Relaxed structures: amorphous SiO2/HfO2 with an oxide layer of 75% Sr and 25% Gd

Each slab has the added oxide between SiO2 below and HfO2 above. Learned potentials melted, quenched and relaxed it. DFT then relaxed only its middle, for up to 12 steps.

A slab (Gd2Hf24O105Si24Sr6), relaxed in r2SCAN:
161
Lattice="10.5 0 0 0 10.5 0 0 0 29" pbc="T T F"
O 7.549 8.555 5.165
O 9.002 6.321 5.346
O 10.416 8.448 5.302
O 5.518 10.246 5.509
O 6.22 2.295 5.696
Si 8.935 7.883 5.706
O 3.552 1.296 5.806
O 8.865 1.651 5.889
O 2.268 9.375 5.918
O 0.997 1.225 6.035
O 2.024 6.709 5.959
O 0.493 4.634 6.105
Si 5.123 1.172 6.187
O 8.237 4.099 6.156
Si 1.264 8.144 6.205
Si 6.49 9.203 6.244
Si 2.34 0.419 6.44
Si 7.66 2.62 6.408
Si 9.44 5.14 6.374
Si 1.809 5.321 6.825
Si 10.136 1.412 6.86
O 3.163 4.462 7.127
O 5.609 8.139 7.099
O 8.773 8.165 7.314
O 7.305 10.165 7.292
O 9.89 0.076 7.738
O 5.156 1.197 7.824
O 0.75 8.021 7.754
O 10.246 2.674 7.888
O 9.471 5.821 7.852
O 7.465 2.416 8.012
Si 8.641 9.618 8.016
O 2.434 0.303 8.05
O 1.423 5.681 8.378
O 5.323 3.706 8.525
Si 4.047 4.688 8.519
O 4.529 6.225 8.531
Si 0.167 6.698 8.551
Si 5.025 7.752 8.575
Si 6.013 2.256 8.721
O 3.753 8.69 8.992
Si 9.276 2.723 9.226
Si 2.775 9.944 9.413
O 8.497 9.121 9.577
O 6.117 8.048 9.706
O 9.061 4.199 9.762
O 3.255 4.521 9.889
O 9.099 1.45 10.05
O 10.376 6.623 10.138
O 6.209 1.886 10.24
O 1.538 9.437 10.28
O 3.689 0.388 10.414
Si 7.51 8.112 10.498
O 7.944 6.529 10.628
Si 9.239 5.532 10.731
Si 3.359 4.253 11.495
Sr 9.945 10.193 11.525
O 2.231 3.095 11.617
O 4.825 3.59 11.743
Si 5.886 2.393 11.773
Sr 2.276 7.615 11.892
Si 3.852 0.214 12.017
O 7.534 8.749 11.958
O 9.515 5.017 12.192
O 0.074 1.84 12.444
O 5.186 1.076 12.486
O 7.187 2.785 12.543
O 3.132 5.492 12.457
O 4.116 9.266 12.64
Si 1.597 2.159 12.744
O 2.564 0.827 12.83
O 0.116 8.168 12.897
Gd 9.026 3.097 13.504
Sr 8.512 6.909 13.621
Gd 6.279 9.65 13.794
O 1.716 2.937 14.164
O 8.063 0.359 14.366
Si 0.525 8.594 14.407
O 0.584 10.224 14.598
O 8.73 4.857 14.835
O 1.968 7.968 14.79
O 6.731 7.867 14.932
Sr 2.941 10.293 15.347
O 9.98 2.117 15.434
O 9.726 8.357 15.388
Sr 3.016 5.898 15.522
Si 0.959 2.806 15.615
O 5.288 9.911 15.742
Hf 9.336 10.397 15.755
O 1.073 4.341 16.161
O 1.831 1.776 16.497
Hf 8.54 4.926 16.728
Hf 6.198 8.249 16.84
O 6.997 3.757 16.997
O 4.903 6.559 16.965
O 7.858 9.794 17.148
Sr 6.113 1.294 17.325
O 7.342 6.485 17.511
O 4.513 3.44 17.604
O 9.816 6.266 17.738
O 10.301 10.274 17.749
O 9.705 3.515 17.755
O 1.949 6.523 17.767
O 2.339 9.972 17.755
Hf 5.748 5.026 18.027
Hf 0.845 4.905 18.162
O 5.204 9.3 18.33
Hf 1.164 1.296 18.357
Hf 1.305 8.292 18.392
O 1.894 3.329 18.735
O 7.804 1.351 19.069
Hf 8.733 10.029 19.135
O 7.641 4.806 19.348
Hf 3.783 2.966 19.402
Hf 8.654 6.649 19.374
O 7.683 8.369 19.449
Hf 3.719 10.017 19.362
Hf 8.736 3.073 19.456
O 2.567 1.172 19.656
O 5.003 1.347 19.712
O 10.239 8.289 19.676
O 10.243 1.463 19.791
O 4.923 4.672 19.816
O 2.574 8.436 19.774
O 10.258 4.868 19.884
O 3.841 3.079 21.462
O 9.093 3.082 21.452
O 3.842 6.576 21.462
O 9.093 6.574 21.452
O 3.846 10.075 21.46
O 9.097 10.074 21.452
O 1.121 3.07 21.654
O 6.368 3.075 21.657
O 1.121 6.57 21.656
O 6.37 6.573 21.658
O 1.123 10.071 21.651
O 6.371 10.073 21.653
Hf 0.011 1.32 21.936
Hf 5.258 1.323 21.946
Hf 0.007 4.821 21.939
Hf 5.256 4.824 21.947
Hf 0.01 8.319 21.937
Hf 5.259 8.324 21.945
Hf 2.591 3.069 23.046
Hf 7.845 3.074 23.04
Hf 2.593 6.569 23.046
Hf 7.847 6.572 23.041
Hf 2.593 10.07 23.044
Hf 7.847 10.072 23.038
O 3.889 1.323 23.417
O 9.141 1.326 23.406
O 3.886 4.824 23.42
O 9.139 4.826 23.413
O 3.888 8.322 23.417
O 9.141 8.322 23.408
O 1.446 1.318 23.467
O 6.701 1.323 23.467
O 1.445 4.818 23.469
O 6.699 4.823 23.47
O 1.446 8.322 23.468
O 6.7 8.325 23.468

A slab (Gd2Hf24O105Si24Sr6), relaxed in r2SCAN:
161
Lattice="10.5 0 0 0 10.5 0 0 0 29" pbc="T T F"
O 5.884 4.93 5.132
O 6.747 2.186 5.219
O 7.482 9.965 5.285
O 4.007 6.961 5.417
O 6.456 7.503 5.43
O 4.28 2.982 5.581
O 2.08 8.963 5.625
O 2.395 1.121 5.701
Si 5.82 3.424 5.788
O 1.711 3.65 5.785
O 1.597 6.34 5.754
Si 5.43 6.338 5.86
Si 7.099 0.85 6.085
Si 2.645 7.499 6.106
O 8.898 7.745 6.143
Si 7.484 8.54 6.096
Si 2.865 2.581 6.221
O 9.919 5.189 6.204
Si 1.023 4.974 6.396
Si 1.762 10.338 6.455
O 0.201 0.15 6.785
O 5.765 0.5 6.985
Si 9.241 6.435 7.033
O 8.332 1.097 7.105
O 6.34 3.605 7.329
O 5.428 6.012 7.475
O 7.07 8.876 7.645
O 7.943 5.783 7.725
O 2.886 7.628 7.711
O 3.097 2.569 7.821
Si 9.657 0.679 7.915
O 2.472 10.2 7.899
O 1.308 4.886 7.998
Si 6.574 5.019 8.112
O 10.321 6.966 8.155
Si 6.027 9.979 8.235
Si 3.154 8.936 8.633
O 10.076 2.051 8.71
O 4.735 9.194 8.763
O 9.519 9.939 8.945
Si 0.353 5.704 9.106
Si 3.278 3.14 9.293
O 6.692 0.253 9.494
O 3.747 4.659 9.677
O 6.381 4.742 9.678
O 9.604 4.806 9.729
O 4.621 2.503 10.025
Si 0.463 2.088 10.134
O 1.96 2.669 10.096
O 2.5 8.729 10.075
O 7.912 2.487 10.33
O 1.226 6.344 10.29
Si 5.108 4.096 10.507
Si 9.96 9.954 10.501
O 0.646 0.56 10.644
Si 7.345 1 10.785
Si 8.87 3.759 10.82
Si 1.523 7.781 10.969
O 0.058 8.567 11.064
O 10.203 2.929 11.286
O 8.627 10.488 11.292
O 6.373 1.108 12.034
O 8.034 4.445 12.012
Sr 3.759 0.93 12.083
O 5.261 4.124 12.051
O 2.302 7.58 12.351
O 7.477 7.116 12.733
Si 7.97 5.691 13.173
O 9.636 5.708 13.376
O 2.288 10.075 13.379
Gd 6.441 2.897 13.543
Sr 8.411 9.078 13.56
Si 2.111 8.53 13.694
O 0.457 8.224 13.929
O 4.419 2.021 13.989
O 7.111 5.005 14.416
Si 10.48 6.694 14.378
O 8.511 2.311 14.564
O 1.237 5.815 14.794
O 2.91 8.133 15.04
O 7.149 10.24 15.164
Sr 10.48 3.655 15.312
O 9.29 7.135 15.39
O 1.797 2.233 15.73
Hf 3.745 2.325 15.787
O 4.119 4.402 15.936
O 6.203 2.784 15.971
Hf 7.717 1.329 16.079
Sr 5.186 9.221 16.24
Sr 1.59 10.179 16.285
Hf 6.039 4.816 16.356
Gd 2.71 6.204 16.451
O 3.789 0.569 16.623
O 5.307 6.691 16.723
O 9.287 0.811 17.27
O 0.425 5.537 17.27
O 7.961 5.239 17.388
Hf 9.309 6.826 17.357
O 10.123 8.667 17.675
O 6.733 0.672 17.82
O 7.594 8.06 17.841
O 2.26 8.001 17.99
O 2.728 4.904 18.293
O 5.811 4.707 18.46
Hf 8.325 9.846 18.459
Hf 5.986 6.971 18.655
O 4.986 8.733 18.692
O 9.738 3.763 19.153
O 4.447 2.466 19.257
Hf 7.912 4.564 19.344
Hf 0.848 5.005 19.253
Sr 0.343 1.545 19.36
O 9.851 6.557 19.356
Hf 5.979 1.304 19.568
Hf 3.371 8.156 19.623
Hf 0.43 8.342 19.553
Hf 3.945 4.328 19.696
O 4.399 6.417 19.811
O 9.723 9.894 19.849
O 7.188 2.818 20.015
O 1.996 9.688 20.033
O 1.972 3.368 20.08
O 7.279 6.307 20.06
O 1.806 6.67 20.14
O 7.088 10.13 20.07
O 0.529 1.235 21.695
O 5.78 1.232 21.697
O 0.525 4.722 21.706
O 5.776 4.722 21.699
O 0.528 8.221 21.695
O 5.779 8.222 21.693
O 3.054 1.225 21.886
O 8.304 1.228 21.893
O 3.05 4.721 21.899
O 8.301 4.725 21.902
O 3.05 8.219 21.884
O 8.301 8.226 21.89
Hf 1.934 2.972 22.185
Hf 7.186 2.976 22.187
Hf 1.933 6.469 22.184
Hf 7.186 6.474 22.182
Hf 1.938 9.973 22.172
Hf 7.188 9.977 22.18
Hf 4.52 1.222 23.277
Hf 9.773 1.226 23.28
Hf 4.521 4.72 23.282
Hf 9.77 4.724 23.288
Hf 4.519 8.219 23.272
Hf 9.77 8.225 23.277
O 5.809 6.473 23.649
O 0.561 9.977 23.64
O 5.809 9.973 23.644
O 0.562 2.972 23.659
O 3.37 2.968 23.711
O 5.81 2.974 23.656
O 8.622 2.975 23.716
O 0.56 6.477 23.656
O 3.371 6.475 23.708
O 8.62 6.48 23.71
O 3.371 9.97 23.697
O 8.622 9.976 23.708

A slab (Gd2Hf24O105Si24Sr6), relaxed in r2SCAN:
161
Lattice="10.5 0 0 0 10.5 0 0 0 29" pbc="T T F"
O 0.84 8.941 5.196
O 9.098 7.178 5.439
O 5.346 7.885 5.515
O 3.725 9.862 5.46
O 8.989 4.465 5.701
O 6.382 10.398 5.65
O 1.665 0.791 5.763
O 8.192 1.866 5.856
O 2.261 3.598 5.928
O 4.191 5.452 5.892
O 6.791 5.821 5.916
Si 2.143 9.735 5.901
Si 9.937 8.491 5.975
Si 5.168 9.394 6.083
O 8.937 9.77 6.065
Si 8.383 5.905 6.185
Si 5.375 6.476 6.314
Si 7.77 0.373 6.364
Si 1.586 2.216 6.525
Si 9.028 3.075 6.553
O 0.037 2.566 6.731
Si 2.922 4.879 6.719
O 1.899 6.135 6.958
O 2.336 8.826 7.262
O 10.449 7.977 7.43
Si 1.474 7.513 7.738
O 5.347 9.317 7.712
O 8.534 5.994 7.811
O 2.355 1.893 7.912
O 5.153 6.781 7.911
O 7.542 0.557 7.959
O 8.458 3.424 8.051
O 3.437 4.273 8.15
Si 5.214 8.133 8.826
Si 8.52 4.809 8.921
Si 2.932 2.97 8.965
O 6.834 8.495 9.248
O 1.842 7.313 9.259
Si 7.544 9.979 9.289
O 9.152 9.761 9.57
O 4.088 2.223 9.836
O 9.878 4.777 9.787
O 7.23 4.934 9.906
O 4.181 8.568 9.954
O 2.236 3.53 10.364
O 5.337 6.653 10.692
O 6.985 0.029 10.767
Si 1.604 7.458 10.807
Sr 3.206 0.19 10.908
Si 10.032 9.883 10.916
O 0.568 0.581 11.084
Si 6.119 5.256 11.061
O 0.411 8.5 11.133
O 5.025 4.121 11.266
Si 10.256 5.237 11.267
O 1.156 6.024 11.344
Si 3.625 3.233 11.382
Si 4.542 7.845 11.576
O 9.244 6.348 11.819
O 2.839 7.804 11.783
O 7.345 8.075 12.091
O 5.025 9.35 12.151
Si 7.241 9.713 12.194
O 8.99 10.002 12.235
O 0.011 4.047 12.329
O 3.664 1.96 12.382
O 6.939 5.472 12.476
O 2.921 4.349 12.665
Si 7.95 6.725 12.742
O 4.867 7.167 13.117
Gd 0.019 1.163 13.286
Si 1.388 4.186 13.28
Sr 0.512 7.676 13.73
O 6.833 10.091 13.731
O 1.208 10.009 13.88
O 1.297 2.759 13.968
O 1.353 5.5 14.228
O 8.545 6.93 14.229
Hf 4.988 9.022 14.27
Gd 3.572 6.002 14.384
Sr 3.44 2.293 14.806
O 3.145 8.13 14.846
O 4.102 0.032 15.227
O 9.336 1.065 15.18
O 4.679 4.4 15.464
Sr 8.534 9.195 15.509
Hf 2.149 9.796 15.659
O 5.99 8.229 15.768
Sr 8.768 5.007 16.005
O 1.601 1.148 16.196
O 0.505 8.46 16.161
O 0.329 3.806 16.334
Hf 10.315 1.853 16.727
Sr 6.497 1.215 17.034
Si 4.695 4.407 17.088
O 8.369 2.837 17.27
O 3.18 3.731 17.531
O 4.955 5.97 17.53
O 7.747 6.569 17.539
O 5.54 3.208 17.727
O 2.342 6.332 17.692
Hf 6.21 7.799 17.714
O 2.432 9.428 17.674
O 7.352 9.526 17.651
Hf 1.231 4.516 17.975
Hf 1.086 7.88 18.041
O 9.738 0.467 18.099
O 10.337 5.992 18.115
O 4.807 0.888 18.81
O 0.113 3.005 18.776
O 4.703 8.172 18.989
O 9.929 8.303 19.122
Hf 8.709 2.866 19.227
Hf 8.596 9.867 19.224
Hf 3.974 2.762 19.319
Hf 3.687 6.258 19.316
Hf 8.763 6.519 19.279
Hf 3.497 9.969 19.294
O 7.67 1.166 19.739
O 4.694 4.596 19.712
O 7.978 4.664 19.702
O 7.44 8.04 19.749
O 2.513 1.214 19.79
O 2.169 4.715 19.801
O 2.246 8.046 19.797
O 3.546 2.885 21.409
O 8.794 2.896 21.401
O 3.548 6.391 21.408
O 8.798 6.382 21.401
O 3.544 9.887 21.409
O 8.792 9.884 21.4
O 1.02 2.89 21.595
O 6.268 2.89 21.595
O 1.023 6.39 21.6
O 6.271 6.388 21.593
O 1.018 9.889 21.595
O 6.267 9.89 21.596
Hf 2.137 1.139 21.891
Hf 7.384 1.139 21.884
Hf 2.14 4.639 21.891
Hf 7.391 4.639 21.886
Hf 2.139 8.14 21.893
Hf 7.386 8.139 21.883
Hf 4.806 2.887 22.991
Hf 10.053 2.888 22.985
Hf 4.808 6.387 22.989
Hf 10.052 6.386 22.987
Hf 4.802 9.887 22.992
Hf 10.051 9.887 22.984
O 8.761 1.14 23.349
O 0.701 1.138 23.413
O 3.511 1.137 23.363
O 5.954 1.139 23.416
O 0.705 4.637 23.415
O 3.517 4.64 23.361
O 5.958 4.638 23.414
O 8.764 4.641 23.362
O 0.703 8.14 23.416
O 3.514 8.14 23.364
O 5.956 8.137 23.412
O 8.762 8.136 23.353

A slab (Gd2Hf24O105Si24Sr6), relaxed in r2SCAN:
161
Lattice="10.5 0 0 0 10.5 0 0 0 29" pbc="T T F"
O 9.739 0.756 5.135
O 1.187 9.284 5.264
O 8.251 6.157 5.546
O 9.006 8.667 5.462
O 8.738 3.546 5.561
Si 10.173 9.781 5.721
O 2.245 6.961 5.921
O 3.973 8.956 5.864
O 6.047 0.08 5.979
Si 9.345 2.083 6.045
O 5.645 2.652 6.071
O 3.972 4.904 6.07
O 6.487 8.022 6.133
Si 2.411 8.58 6.136
Si 8.047 7.609 6.26
Si 8.325 4.835 6.483
Si 5.438 9.182 6.539
O 3.032 2.526 6.589
O 0.265 2.458 6.711
Si 4.377 3.445 6.703
Si 6.451 1.424 6.783
Si 2.793 5.747 6.85
O 8.058 1.578 6.905
Si 1.647 2.975 7.344
O 1.712 4.614 7.321
O 6.914 4.845 7.33
O 10.213 9.863 7.342
O 9.506 5.06 7.596
O 2.159 9.079 7.672
O 8.411 7.379 7.868
O 3.34 6.514 8.162
O 5.422 9.258 8.182
O 5.941 1.275 8.316
O 4.755 3.789 8.263
O 0.404 7.352 8.265
Si 0.667 8.96 8.286
Si 9.608 6.411 8.494
Si 6.05 4.673 8.711
O 1.731 2.239 8.773
Si 5.948 10.414 9.226
O 5.512 6.102 9.368
Si 3.928 6.554 9.639
O 0.42 9.517 9.755
O 7.335 10.03 9.89
O 6.801 4.062 10.036
O 9.349 6.108 10.02
Si 2.039 2.23 10.347
O 2.963 5.545 10.447
Sr 7.537 7.647 10.368
O 3.919 7.944 10.43
O 4.83 10.42 10.425
O 3.491 2.873 10.79
O 1.786 0.819 11.009
O 1.257 3.567 11.032
Si 0.45 10.378 11.148
Si 2.77 4.245 11.354
Si 4.539 9.119 11.378
O 9.707 0.773 11.518
Si 6.53 4.339 11.64
O 4.988 4.803 11.911
O 5.937 8.557 12.015
Sr 9.843 4.791 12.052
Sr 7.613 0.17 12.242
O 7.424 5.51 12.287
O 0.733 9.221 12.258
O 6.719 2.899 12.434
O 8.764 8.181 12.592
O 3.58 9.593 12.582
O 2.768 4.569 12.954
Si 10.329 8.149 13.025
O 0.466 6.64 13.062
O 5.147 1.034 13.392
Si 4.298 4.938 13.416
Si 5.89 2.425 13.819
Gd 6.674 7.461 13.851
Si 4.13 10.317 13.943
O 4.502 6.395 13.994
O 4.92 3.675 14.248
O 10.129 4.63 14.664
O 0.068 8.368 14.664
O 5.074 9.167 14.677
O 6.936 2.048 14.943
O 3.092 0.377 14.982
Hf 0.474 6.258 15.141
O 7.707 8.923 15.05
Sr 9.019 2.85 15.864
Gd 4.129 7.628 15.993
O 9.42 0.458 16.084
O 6.007 6.467 16.127
Hf 9.299 9.02 16.119
O 2.235 6.294 16.188
Sr 6.319 0.163 16.522
O 9.677 6.848 16.597
Sr 2.212 0.648 17.142
O 4.067 9.419 17.524
O 0.264 2.108 17.7
O 7.775 1.721 17.85
O 4.147 4.33 17.815
O 7.723 4.379 17.755
O 8.07 9.434 17.784
O 0.353 9.566 17.753
Hf 5.939 5.524 17.861
O 0.602 4.837 18.029
Hf 9.405 0.683 18.248
Hf 2.522 5.629 18.165
Hf 9.198 5.784 18.323
O 4.388 6.849 18.295
O 7.304 6.763 18.681
O 2.11 7.356 19.053
O 2.458 2.181 19.172
Hf 4.006 8.63 19.306
O 5.739 2.011 19.398
Hf 7.538 3.004 19.415
Hf 0.625 3.182 19.373
Hf 4.166 3.144 19.518
O 9.619 7.348 19.46
Hf 7.758 8.503 19.492
Hf 0.673 8.652 19.485
O 9.396 2.045 19.803
O 5.892 9.286 19.808
O 9.33 4.546 19.917
O 2.427 4.612 19.932
O 5.92 4.551 19.856
O 2.398 9.764 19.913
O 9.388 9.854 19.957
O 0.623 3.346 21.564
O 4.148 3.347 21.567
O 7.636 3.344 21.57
O 0.638 8.597 21.563
O 4.158 8.598 21.56
O 7.648 8.595 21.565
O 0.639 0.624 21.756
O 4.143 0.626 21.754
O 7.642 0.626 21.762
O 0.64 5.872 21.762
O 4.146 5.873 21.763
O 7.642 5.875 21.768
Hf 2.39 4.766 22.047
Hf 2.392 10.015 22.04
Hf 5.894 10.011 22.044
Hf 9.389 10.01 22.046
Hf 5.893 4.76 22.056
Hf 9.387 4.76 22.053
Hf 0.635 2.097 23.148
Hf 4.14 2.096 23.148
Hf 0.644 7.349 23.149
Hf 4.149 7.351 23.148
Hf 7.638 2.097 23.155
Hf 7.646 7.351 23.155
O 2.382 3.396 23.515
O 5.887 3.394 23.533
O 9.381 3.394 23.531
O 2.399 8.649 23.512
O 5.899 8.647 23.523
O 9.394 8.646 23.526
O 2.389 0.956 23.566
O 5.885 0.951 23.571
O 9.39 0.951 23.573
O 2.394 6.209 23.572
O 5.893 6.205 23.58
O 9.397 6.204 23.577

A slab (Gd2Hf24O105Si24Sr6), relaxed in r2SCAN:
161
Lattice="10.5 0 0 0 10.5 0 0 0 29" pbc="T T F"
O 0.157 7.94 5.224
O 8.508 2.124 5.257
O 2.84 7.321 5.307
O 8 7.351 5.268
O 0.565 1.267 5.411
O 2.162 9.77 5.421
O 5.884 2.443 5.496
O 5.411 6.386 5.472
O 3.276 1.653 5.628
O 7.429 4.682 5.625
O 9.048 9.944 5.622
Si 1.643 8.293 5.804
Si 9.534 1 5.89
Si 7.337 3.072 5.93
Si 6.974 6.236 5.943
Si 9.2 8.319 5.874
Si 1.981 0.748 6.037
Si 3.934 6.487 6.166
Si 4.66 1.943 6.446
O 3.195 5.057 6.391
O 4.979 0.571 7.262
O 1.437 8.235 7.401
O 9.583 1.3 7.493
O 7.467 2.858 7.538
O 4.41 3.12 7.535
O 7.012 6.582 7.545
O 9.196 7.953 7.477
O 4.149 7.168 7.608
O 1.915 0.639 7.682
Si 3.121 4.091 7.679
O 1.792 3.168 7.811
O 7.395 0.229 8.108
Si 8.22 1.629 8.296
Si 5.835 0.018 8.515
Si 8.152 7.243 8.505
Si 1.863 1.843 8.774
O 5.535 8.995 8.796
Si 4.293 8.036 8.95
Si 1.572 8.251 8.974
O 3.333 4.729 9.17
O 9.206 6.197 9.181
O 3.004 8.972 9.268
O 1.775 6.72 9.467
O 5.652 1.016 9.796
O 3.069 1.626 9.822
O 0.569 1.777 9.799
O 7.589 8.044 9.796
O 0.358 8.913 9.802
O 8.418 1.63 9.867
Si 3.038 5.962 10.152
O 4.358 6.958 10.174
O 8.948 4.034 10.339
Si 9.244 5.557 10.656
Si 8.482 2.706 11.036
Si 5.937 1.523 11.319
Si 0.482 1.55 11.409
Si 7.739 7.798 11.423
Si 0.145 8.963 11.414
Si 3.223 1.388 11.454
O 0.11 5.656 11.469
O 6.969 2.838 11.579
O 8.055 6.196 11.553
O 2.675 5.737 11.71
O 9.117 8.637 11.848
O 4.562 2.24 11.851
O 0.401 10.489 11.883
O 1.852 2.107 12.065
O 9.635 2.207 12.066
O 1.199 7.951 12.131
O 3.298 10.436 12.096
O 6.553 0.366 12.161
Si 1.267 6.297 12.396
O 6.62 8.211 12.434
Sr 4.374 8.476 13.116
Sr 6.385 3.904 13.912
O 1.233 6.005 13.928
Gd 7.625 10.086 13.853
Sr 1.79 0.297 14.28
O 8.519 4.489 14.695
O 9.633 0.023 14.912
O 1.246 2.497 14.95
O 6.991 1.569 14.977
O 5.691 9.562 14.962
O 3.681 7.06 15.126
O 8.128 8.27 15.214
O 1.254 8.738 15.385
O 4.613 3.922 15.466
Sr 9.429 2.446 15.572
O 3.743 1.233 15.652
O 6.415 6.08 15.661
Hf 1.708 6.808 15.752
Hf 2.775 3.026 15.963
Hf 9.866 8.877 16.024
Hf 5.615 0.938 16.234
Hf 8.424 5.648 16.221
O 10.13 6.749 16.195
Hf 6.436 8.261 16.348
Hf 4.505 5.709 16.375
O 2.508 5.056 16.46
O 8.753 4.047 17.415
O 6.467 9.97 17.397
O 5.059 7.445 17.541
O 7.677 7.097 17.73
O 2.127 2.818 17.766
O 2.03 7.232 17.776
O 5.748 2.149 17.853
O 9.553 9.164 17.933
O 4.71 5.092 18.432
O 2.539 10.183 18.532
Sr 1.939 4.966 19.037
O 9.91 5.785 19.169
Hf 5.875 6.774 19.242
Hf 9.178 7.635 19.165
Hf 2.321 8.448 19.243
Hf 5.657 3.505 19.301
Gd 2.087 1.55 19.413
Hf 8.991 4.054 19.431
O 7.052 5.138 19.514
Sr 6.898 0.153 19.646
O 0.202 2.936 19.889
O 7.459 2.643 19.964
O 3.94 2.722 20.011
O 4.06 7.707 19.983
O 0.483 8.117 20.009
O 7.342 8.076 19.996
O 2.157 4.181 21.609
O 5.654 4.188 21.607
O 9.155 4.182 21.604
O 2.158 9.429 21.608
O 5.655 9.437 21.605
O 9.152 9.432 21.605
O 2.154 1.652 21.801
O 5.654 1.66 21.799
O 9.156 1.655 21.801
O 2.154 6.902 21.802
O 5.655 6.91 21.805
O 9.155 6.905 21.796
Hf 0.406 2.769 22.09
Hf 3.904 2.772 22.09
Hf 7.405 2.773 22.088
Hf 0.405 8.018 22.087
Hf 3.903 8.021 22.092
Hf 7.405 8.023 22.088
Hf 2.154 0.183 23.192
Hf 5.654 0.186 23.189
Hf 9.153 0.184 23.19
Hf 2.154 5.432 23.194
Hf 5.654 5.436 23.193
Hf 9.154 5.435 23.188
O 0.404 1.33 23.62
O 3.904 1.332 23.616
O 7.403 1.333 23.614
O 0.404 4.139 23.562
O 3.906 4.14 23.565
O 7.405 4.141 23.561
O 0.402 6.581 23.616
O 3.902 6.582 23.62
O 7.407 6.583 23.615
O 0.403 9.389 23.559
O 3.906 9.39 23.565
O 7.405 9.391 23.563

A slab (Gd2Hf24O105Si24Sr6), relaxed in r2SCAN:
161
Lattice="10.5 0 0 0 10.5 0 0 0 29" pbc="T T F"
O 2.934 7.616 5.008
O 2.021 5.082 5.162
O 2.283 10.496 5.376
O 10.009 3.853 5.527
O 4.697 5.555 5.566
Si 3.159 6.142 5.692
O 1.854 2.555 5.782
O 7.084 4.106 5.782
Si 2.674 8.983 5.89
Si 1.091 3.98 5.96
O 6.705 0.15 6.141
O 4.266 1.364 6.348
O 9.384 10.019 6.337
Si 2.622 1.268 6.36
Si 8.585 3.684 6.373
Si 6.032 5.204 6.456
O 4.204 9.258 6.467
Si 5.177 0.056 6.747
O 8.49 2.088 6.717
O 6.965 6.523 6.71
O 1.292 8.655 6.721
Si 8.154 0.487 6.868
O 9.471 7.399 6.94
Si 10.236 8.835 7.133
O 2.877 6.383 7.279
O 1.141 4.42 7.526
O 8.774 4.814 7.554
Si 8.352 6.4 7.572
O 2.164 1.002 7.92
O 5.543 4.683 7.93
Si 2.068 5.465 8.342
O 5.476 10.496 8.31
O 8.065 0.122 8.446
O 10.206 9.215 8.713
O 8.048 6.855 9.09
O 3.17 4.693 9.228
O 0.984 6.282 9.229
Si 4.781 4.822 9.339
Si 9.149 10.155 9.528
Si 2.36 1.039 9.617
Si 5.167 10.392 9.866
O 3.939 0.91 10.021
O 5.037 6.279 9.973
O 4.923 8.827 10.24
O 1.756 2.352 10.269
O 5.311 3.652 10.303
O 9.604 0.892 10.446
Si 8.296 7.565 10.511
O 1.828 10.224 10.538
O 8.465 9.135 10.555
O 6.364 0.332 10.841
Si 0.681 6.3 10.821
Si 5.369 7.469 10.984
O 9.643 6.889 11.133
O 1.905 7.189 11.38
O 6.952 7.353 11.398
O 0.593 4.902 11.557
Si 5.492 3.624 11.922
Si 9.643 0.948 12.092
Si 1.779 10.267 12.191
O 6.542 2.429 12.263
Gd 1.744 3.153 12.272
Sr 8.72 4.771 12.321
Si 6.628 0.802 12.367
O 6.231 4.952 12.435
O 4.49 7.43 12.372
O 9.997 2.451 12.554
O 0.178 10.275 12.582
O 4.055 3.544 12.696
Si 2.842 7.425 12.676
O 8.201 0.561 12.76
O 2.43 1.068 12.856
O 2.423 8.975 13.036
O 5.68 0.182 13.488
O 2.75 6.238 13.736
Gd 4.947 5.277 14.285
Sr 4.057 1.768 14.59
O 9.264 5.266 14.567
Sr 8.582 2.668 14.796
O 6.077 3.342 14.819
Sr 5.416 8.759 14.927
O 1.41 3.404 15.113
O 6.533 6.62 15.053
O 10.316 1.239 15.448
Sr 1.215 5.838 15.593
Sr 0.906 9.57 15.855
Hf 8.197 6.132 16.003
O 2.951 7.966 16.002
Si 0.941 2.195 16.087
O 2.229 1.178 16.32
O 4.419 4.54 16.358
O 9.747 7.499 16.457
Hf 6.166 3.37 16.79
O 7.921 4.328 16.772
O 7.437 9.336 16.764
O 5.038 1.673 16.943
O 7.56 1.746 16.984
O 4.519 9.852 16.982
O 0.206 2.665 17.602
Hf 6.318 0.128 17.679
Hf 3.587 8.205 17.831
O 2.182 6.168 17.857
Hf 3.396 1.039 18.041
O 7.712 6.793 17.997
Hf 8.88 8.504 18.048
O 9.925 10.304 18.042
O 2.801 3.029 18.091
Hf 3.906 4.878 18.238
O 4.918 6.636 18.169
O 2.242 9.755 18.23
Hf 8.84 1.962 18.526
O 5.513 3.715 18.744
O 5.686 9.005 19.012
O 0.176 8.094 19.198
O 7.554 0.539 19.27
Hf 1.275 3.144 19.434
Hf 6.423 7.109 19.509
Hf 1.227 6.44 19.589
Hf 0.743 10.086 19.599
O 4.78 0.912 19.668
O 2.163 1.245 19.775
O 8.059 3.347 19.793
O 2.64 4.705 19.836
O 0.033 4.763 19.832
O 3.053 7.747 19.852
O 10.16 1.409 20.027
O 8 8.498 19.96
Hf 6.181 3.301 20.708
O 5.238 5.266 20.749
Hf 6.192 10.102 20.737
O 7.652 6.305 21.06
O 5.637 7.936 21.318
O 2.11 9.744 21.316
O 1.745 3.1 21.442
O 10.121 9.719 21.44
O 6.909 1.588 21.504
O 1.964 6.36 21.456
Hf 3.321 1.108 21.578
Hf 8.927 0.965 21.73
O 4.37 2.926 21.731
Hf 8.96 4.788 21.696
O 10.007 6.578 21.694
Hf 3.264 4.721 21.756
Hf 3.552 8.145 21.765
O 9.616 2.884 21.935
O 4.548 10.068 22.003
Hf 8.623 8.087 22.101
O 7.62 9.881 22.099
O 7.051 4.3 22.476
Hf 6.178 6.164 22.555
O 4.182 6.311 22.816
Hf 0.928 9.817 23.029
Hf 0.752 2.933 23.136
O 2.141 1.149 23.241
Hf 0.867 6.471 23.155
O 10.136 0.967 23.423
O 2.221 8.196 23.395
O 2.133 4.575 23.464
O 10.157 4.758 23.476
O 7.453 7.291 23.506
O 10.194 8.228 23.58
